Relaxed structures from a DFT study of the Σ43 (335)[1-10] symmetric tilt grain boundary in rock-salt ZrN

They can include metastable forms and reference structures, such as a clean host or a free molecule. Learned potentials proposed many of the starting structures, and made any amorphous part.

One form of the boundary (34 N and 34 Zr atoms), relaxed in r2SCAN:
68
Lattice="3.2427 0 0 -1.6214 10.6319 0 0 0 24.5969" pbc="T T T"
Zr 1.621 7.934 0.13
N 0 1.207 0.514
Zr 0 5.17 0.856
N 0 9.166 1.204
Zr 1.621 2.466 1.53
N 1.621 6.436 1.877
Zr 1.621 10.39 2.332
N 0 3.713 2.581
Zr 0 7.701 2.928
N 1.621 0.925 3.341
Zr 1.621 4.86 3.686
N 1.621 8.914 4.091
Zr 0 2.181 4.206
N 0 6.156 4.362
N 1.621 3.275 5.6
Zr 1.621 7.222 5.6
Zr 0 9.933 5.6
N 0 6.156 6.839
Zr 0 2.181 6.994
N 1.621 8.914 7.109
Zr 1.621 4.86 7.514
N 1.621 0.925 7.859
Zr 0 7.701 8.272
N 0 3.713 8.619
Zr 1.621 10.39 8.869
N 1.621 6.436 9.323
Zr 1.621 2.466 9.67
N 0 9.166 9.996
Zr 0 5.17 10.344
N 0 1.207 10.686
Zr 1.621 7.934 11.07
N 1.621 3.96 11.426
Zr 1.621 0 11.749
N 0 6.672 12.072
Zr 0 2.698 12.429
N 1.621 9.425 12.813
Zr 1.621 5.462 13.154
N 1.621 1.466 13.502
Zr 0 8.166 13.828
N 0 4.196 14.176
Zr 0 0.242 14.63
N 1.621 6.919 14.88
Zr 1.621 2.931 15.226
N 0 9.707 15.64
Zr 0 5.772 15.984
N 0 1.717 16.39
Zr 1.621 8.451 16.505
N 1.621 4.476 16.66
Zr 1.621 0.699 17.899
Zr 0 3.41 17.899
N 0 7.357 17.899
N 1.621 4.476 19.137
Zr 1.621 8.451 19.292
N 0 1.717 19.408
Zr 0 5.772 19.813
N 0 9.707 20.157
Zr 1.621 2.931 20.571
N 1.621 6.919 20.917
Zr 0 0.242 21.167
N 0 4.196 21.622
Zr 0 8.166 21.969
N 1.621 1.466 22.295
Zr 1.621 5.462 22.643
N 1.621 9.425 22.984
Zr 0 2.698 23.368
N 0 6.672 23.725
Zr 1.621 0 24.048
N 1.621 3.96 24.371

One form of the boundary (34 N and 34 Zr atoms), relaxed in r2SCAN:
68
Lattice="3.2427 0 0 -1.6214 10.6319 0 0 0 25.2307" pbc="T T T"
Zr -0.811 6.374 0.191
N -0.811 10.285 0.541
Zr 0.811 3.591 0.855
N 0.811 7.621 1.261
Zr 2.432 0.861 1.579
N 2.432 4.864 1.901
Zr -0.811 8.835 2.374
N 0.811 2.064 2.665
Zr 0.811 6.114 2.95
N 0.811 10.03 3.434
Zr 2.432 3.369 3.639
N -0.811 7.369 4.013
Zr 0.811 0.665 4.446
N 0.811 4.549 4.571
N 2.432 1.914 5.365
Zr 0.811 8.462 5.401
Zr -0.811 5.78 5.544
Zr 0.811 3.068 6.43
N -0.811 7.605 6.892
N 0.811 10.306 7.692
Zr 0.811 6.417 8.106
N 0.811 2.503 8.421
Zr -0.811 9.212 8.401
Zr 2.432 1.266 9.126
N 2.432 5.288 9.135
N 0.811 7.986 9.662
Zr 0.811 4.03 10.022
N 0.811 0.074 10.28
Zr -0.811 6.777 10.806
N 2.432 2.742 11.016
Zr 0.811 9.481 11.399
N 0.811 5.516 11.793
Zr 0.811 1.568 12.103
N -0.811 8.297 12.482
Zr 2.432 4.258 12.807
N 2.432 0.347 13.156
Zr 0.811 7.041 13.47
N 0.811 3.01 13.877
Zr -0.811 9.771 14.195
N -0.811 5.768 14.516
Zr 2.432 1.797 14.989
N 0.811 8.568 15.28
Zr 0.811 4.517 15.565
N 0.811 0.602 16.049
Zr -0.811 7.263 16.255
N 2.432 3.263 16.628
Zr 0.811 9.967 17.061
N 0.811 6.083 17.187
Zr 0.811 2.17 18.017
N -0.811 8.718 17.98
Zr 2.432 4.852 18.159
Zr 0.811 7.563 19.045
N 2.432 3.027 19.507
N 0.811 0.326 20.308
Zr 0.811 4.215 20.721
Zr 2.432 1.42 21.017
N 0.811 8.129 21.037
N -0.811 5.344 21.75
Zr -0.811 9.366 21.741
N 0.811 2.646 22.277
Zr 0.811 6.602 22.637
N 0.811 10.558 22.896
Zr 2.432 3.855 23.421
N -0.811 7.89 23.631
Zr 0.811 1.151 24.015
N 0.811 5.116 24.409
Zr 0.811 9.064 24.718
N 2.432 2.335 25.097

One form of the boundary (34 N and 34 Zr atoms), relaxed in r2SCAN:
68
Lattice="3.2427 0 0 -1.6214 10.6319 0 0 0 25.2165" pbc="T T T"
Zr 1.621 8.893 0.165
N 0 2.278 0.606
Zr 0 6.179 0.912
N 0 10.149 1.221
Zr 1.621 3.459 1.704
N 1.621 7.386 1.961
Zr 0 0.765 2.285
N 0 4.675 2.796
Zr 0 8.638 2.961
N 1.621 1.996 3.356
Zr 1.621 5.87 3.919
N 1.621 9.819 3.897
N 0 7.217 4.695
Zr 0 3.148 4.823
Zr 1.621 0.398 4.886
N 1.621 4.51 5.477
Zr 1.621 8.367 5.77
N 1.621 2.065 6.271
Zr 0 1.113 7.474
Zr 1.621 3.903 7.63
N 1.621 7.821 7.765
N 0 10.609 8.48
Zr 0 6.704 8.615
N 0 2.719 8.954
Zr 1.621 9.381 9.383
N 1.621 5.41 9.601
Zr 1.621 1.512 10.118
N 0 8.067 10.362
Zr 0 4.2 10.666
N 0 0.225 11.113
Zr 1.621 6.886 11.45
N 1.621 3.027 11.807
Zr 0 9.586 12.152
N 0 5.672 12.514
Zr 0 1.739 12.773
N 1.621 8.354 13.214
Zr 1.621 4.453 13.52
N 1.621 0.483 13.829
Zr 0 7.173 14.312
N 0 3.246 14.569
Zr 1.621 9.867 14.894
N 1.621 5.957 15.404
Zr 1.621 1.994 15.57
N 0 8.635 15.965
N 0 0.813 16.506
Zr 0 4.762 16.527
N 1.621 3.415 17.303
Zr 1.621 7.484 17.431
Zr 0 10.234 17.494
N 0 6.122 18.085
Zr 0 2.265 18.379
N 0 8.567 18.879
Zr 1.621 9.519 20.082
Zr 0 6.729 20.238
N 0 2.811 20.373
N 1.621 0.023 21.088
Zr 1.621 3.927 21.223
N 1.621 7.913 21.562
Zr 0 1.251 21.991
N 0 5.222 22.209
Zr 0 9.119 22.726
N 1.621 2.565 22.971
Zr 1.621 6.432 23.275
N 1.621 10.407 23.721
Zr 0 3.746 24.058
N 0 7.605 24.415
Zr 1.621 1.046 24.761
N 1.621 4.96 25.122

One form of the boundary (68 N and 68 Zr atoms), relaxed in r2SCAN:
136
Lattice="6.4854 0 0 -1.6214 10.6319 0 0 0 25.0551" pbc="T T T"
Zr 0.812 6.492 0.181
Zr 4.053 6.469 0.192
N 0.812 10.404 0.537
N 4.054 10.415 0.534
Zr 2.422 3.714 0.85
Zr 5.686 3.717 0.851
N -0.816 7.761 1.239
N 2.439 7.766 1.24
Zr 0.814 0.988 1.592
Zr 4.05 0.99 1.586
N 0.81 4.988 1.886
N 4.054 4.983 1.88
Zr 0.813 8.968 2.392
Zr 4.053 8.973 2.394
N 2.431 2.167 2.67
N 5.677 2.162 2.667
Zr -0.804 6.238 2.926
Zr 2.427 6.238 2.922
N -0.811 10.172 3.451
N 2.433 10.164 3.458
Zr 0.811 3.469 3.616
Zr 4.055 3.481 3.607
N 0.811 7.52 3.984
N 4.054 7.503 3.968
Zr 2.424 0.801 4.483
Zr 5.685 0.793 4.49
N 2.439 4.635 4.552
N 5.67 4.635 4.551
N 0.811 2.06 5.415
N 4.054 2.081 5.411
Zr 0.811 5.887 5.447
Zr -0.817 8.594 5.411
Zr 2.438 8.589 5.406
Zr 4.054 5.881 5.466
Zr 2.498 3.257 6.467
Zr 5.609 3.259 6.466
N 4.053 7.608 6.816
N 0.811 7.538 6.869
N 4.052 4.698 7.393
N -0.811 10.138 7.536
N 2.432 10.157 7.56
Zr -0.831 6.271 7.987
Zr 2.453 6.27 7.985
N 2.41 2.329 8.36
N 5.696 2.33 8.361
Zr 0.817 9.043 8.37
Zr 4.045 9.052 8.369
Zr 0.81 1.076 8.94
Zr 4.054 1.111 8.999
N 0.808 5.136 9.042
N -0.794 7.857 9.594
N 2.415 7.859 9.59
Zr 2.385 3.844 9.919
Zr 5.721 3.842 9.921
N 0.804 10.583 10.202
N 4.06 10.578 10.189
Zr 0.813 6.633 10.686
Zr 4.052 6.639 10.724
N 4.053 2.617 10.904
N 0.81 2.67 10.945
Zr -0.813 9.346 11.305
Zr 2.434 9.338 11.313
N -0.8 5.383 11.713
N 2.42 5.382 11.714
Zr 2.443 1.444 12
Zr 5.662 1.433 12
N 0.805 8.156 12.377
N 4.058 8.173 12.377
Zr 4.052 4.14 12.708
Zr 0.811 4.163 12.719
N 0.81 0.217 13.061
N 4.052 0.228 13.065
Zr -0.821 6.915 13.378
Zr 2.442 6.918 13.378
N 2.425 2.866 13.768
N 5.68 2.871 13.766
Zr 0.814 9.642 14.113
Zr 4.05 9.644 14.12
N 0.81 5.649 14.408
N 4.054 5.644 14.413
Zr 0.812 1.659 14.922
Zr 4.052 1.664 14.919
N -0.813 8.47 15.195
N 2.433 8.465 15.198
Zr 2.437 4.394 15.45
Zr 5.668 4.394 15.453
N 2.431 0.468 15.986
N 5.675 0.46 15.978
Zr 0.809 7.151 16.135
Zr 4.053 7.163 16.143
N 0.81 3.129 16.495
N 4.053 3.112 16.512
Zr -0.821 9.839 17.017
Zr 2.44 9.831 17.011
N -0.806 5.997 17.079
N 2.426 5.997 17.079
Zr 2.426 2.043 17.933
Zr 5.681 2.038 17.938
N 0.81 8.551 17.939
N 4.053 8.572 17.943
Zr 4.053 4.745 17.974
Zr 0.81 4.751 17.993
Zr -0.745 7.373 18.994
Zr 2.366 7.375 18.995
N 0.811 3.024 19.344
N 4.053 3.094 19.397
N 0.812 5.934 19.92
N 2.432 0.475 20.087
N 5.675 0.494 20.063
Zr 2.412 4.362 20.513
Zr 5.695 4.361 20.514
Zr 0.819 1.58 20.896
Zr 4.047 1.589 20.898
N -0.832 8.302 20.888
N 2.454 8.303 20.888
Zr 0.81 9.521 21.527
Zr 4.054 9.556 21.467
N 4.056 5.496 21.569
N 2.449 2.773 22.117
N 5.658 2.775 22.121
Zr -0.857 6.79 22.449
Zr 2.48 6.788 22.447
N 4.06 0.049 22.729
N 0.804 0.054 22.717
Zr 4.051 3.999 23.213
Zr 0.812 3.993 23.252
N 0.811 8.015 23.431
N 4.054 7.962 23.473
Zr 2.43 1.294 23.84
Zr 5.677 1.286 23.833
N 2.444 5.25 24.242
N 5.664 5.249 24.24
Zr -0.798 9.199 24.528
Zr 2.421 9.188 24.527
N 0.806 2.459 24.905
N 4.059 2.476 24.905

The cleaved cell (34 N and 34 Zr atoms, net moment 2.2 μB), relaxed in r2SCAN:
68
Lattice="3.2427 0 0 -1.6214 10.6319 0 0 0 37.5969" pbc="T T F"
Zr 1.624 7.41 6.782
Zr 0.003 10.127 7.343
N 0.003 6.17 7.598
Zr 0.003 2.179 8.059
N 1.624 8.909 8.369
Zr 1.624 5.019 8.675
N 1.624 0.986 9.054
Zr 0.003 7.669 9.405
N 0.003 3.691 9.714
Zr 1.624 10.382 10.059
N 1.624 6.409 10.463
Zr 1.624 2.471 10.771
N 0.003 9.155 11.175
Zr 0.003 5.147 11.455
N 0.003 1.22 11.824
Zr 1.624 7.896 12.211
N 1.624 3.958 12.548
Zr 1.624 0.035 12.922
N 0.003 6.667 13.214
Zr 0.003 2.696 13.58
N 1.624 9.401 13.93
Zr 1.624 5.462 14.287
N 1.624 1.466 14.657
Zr 0.003 8.171 14.986
N 0.003 4.208 15.321
Zr 0.003 0.25 15.768
N 1.624 6.918 16.012
Zr 1.624 2.928 16.361
N 0.003 9.718 16.785
Zr 0.003 5.782 17.122
N 0.003 1.729 17.543
Zr 1.624 8.452 17.649
N 1.624 4.485 17.801
Zr 0.003 3.435 19.04
N 0.003 7.378 19.045
Zr 1.624 0.731 19.055
N 1.624 4.501 20.283
Zr 1.624 8.464 20.447
N 0.003 1.743 20.565
Zr 0.003 5.796 20.957
N 0.003 9.732 21.29
Zr 1.624 2.951 21.713
N 1.624 6.912 22.08
Zr 0.003 0.249 22.292
N 0.003 4.218 22.752
Zr 0.003 8.182 23.097
N 1.624 1.475 23.41
Zr 1.624 5.464 23.822
N 1.624 9.404 24.162
Zr 0.003 2.724 24.513
N 0.003 6.672 24.901
Zr 1.624 0.038 25.159
N 1.624 4.006 25.539
Zr 1.624 7.889 25.906
N 0.003 1.171 26.241
Zr 0.003 5.137 26.65
N 0.003 9.141 26.904
Zr 1.624 2.436 27.184
N 1.624 6.388 27.608
Zr 1.624 10.326 28.081
N 0.003 3.629 28.36
N 1.624 0.966 28.893
Zr 0.003 7.661 28.957
N 1.624 8.825 29.427
Zr 1.624 4.926 29.699
Zr 0.003 2.227 30.022
N 0.003 6.047 30.196
N 1.624 3.17 30.815

The cleaved cell (34 N and 34 Zr atoms, net moment 1.8 μB), relaxed in r2SCAN:
68
Lattice="3.2427 0 0 -1.6214 10.6319 0 0 0 37.5969" pbc="T T F"
Zr 1.624 7.599 6.9
N 1.624 3.329 7.31
N 0.003 6.329 7.667
Zr 0.003 2.337 8.087
N 1.624 8.816 8.479
Zr 1.624 5.002 8.554
N 1.624 1.027 9.165
Zr 0.003 7.679 9.545
N 0.003 3.706 9.74
Zr 1.624 10.365 10.015
N 1.624 6.377 10.465
Zr 1.624 2.484 10.907
N 0.003 9.23 11.189
Zr 0.003 5.205 11.51
N 0.003 1.224 11.839
Zr 1.624 7.926 12.205
N 1.624 4.023 12.596
Zr 1.624 0.052 12.904
N 0.003 6.709 13.283
Zr 0.003 2.751 13.596
N 1.624 9.454 13.976
Zr 1.624 5.483 14.329
N 1.624 1.487 14.675
Zr 0.003 8.218 15.037
N 0.003 4.252 15.367
Zr 0.003 0.295 15.824
N 1.624 6.94 16.039
Zr 1.624 3 16.377
N 0.003 9.79 16.832
Zr 0.003 5.854 17.195
N 0.003 1.779 17.544
Zr 1.624 8.511 17.668
N 1.624 4.519 17.849
Zr 1.624 0.731 19.001
Zr 0.003 3.434 19.079
N 0.003 7.399 19.062
N 1.624 4.444 20.338
Zr 1.624 8.383 20.471
N 0.003 1.666 20.555
Zr 0.003 5.664 21.113
N 0.003 9.608 21.381
Zr 1.624 2.847 21.74
N 1.624 6.89 22.114
Zr 0.003 0.189 22.358
N 0.003 4.152 22.814
Zr 0.003 8.097 23.196
N 1.624 1.409 23.471
Zr 1.624 5.416 23.886
N 1.624 9.352 24.203
Zr 0.003 2.652 24.529
N 0.003 6.608 24.972
Zr 0.003 10.598 25.199
N 1.624 3.889 25.604
Zr 1.624 7.849 25.937
N 0.003 1.187 26.255
Zr 0.003 5.094 26.684
N 0.003 9.07 26.992
Zr 1.624 2.392 27.356
N 1.624 6.354 27.729
Zr 1.624 10.365 28.019
N 0.003 3.622 28.394
Zr 0.003 7.608 28.878
N 1.624 0.926 29.073
Zr 1.624 4.993 29.577
N 1.624 8.903 29.757
Zr 0.003 2.134 30.051
N 0.003 6.046 30.229
Zr 0.003 10.084 30.697
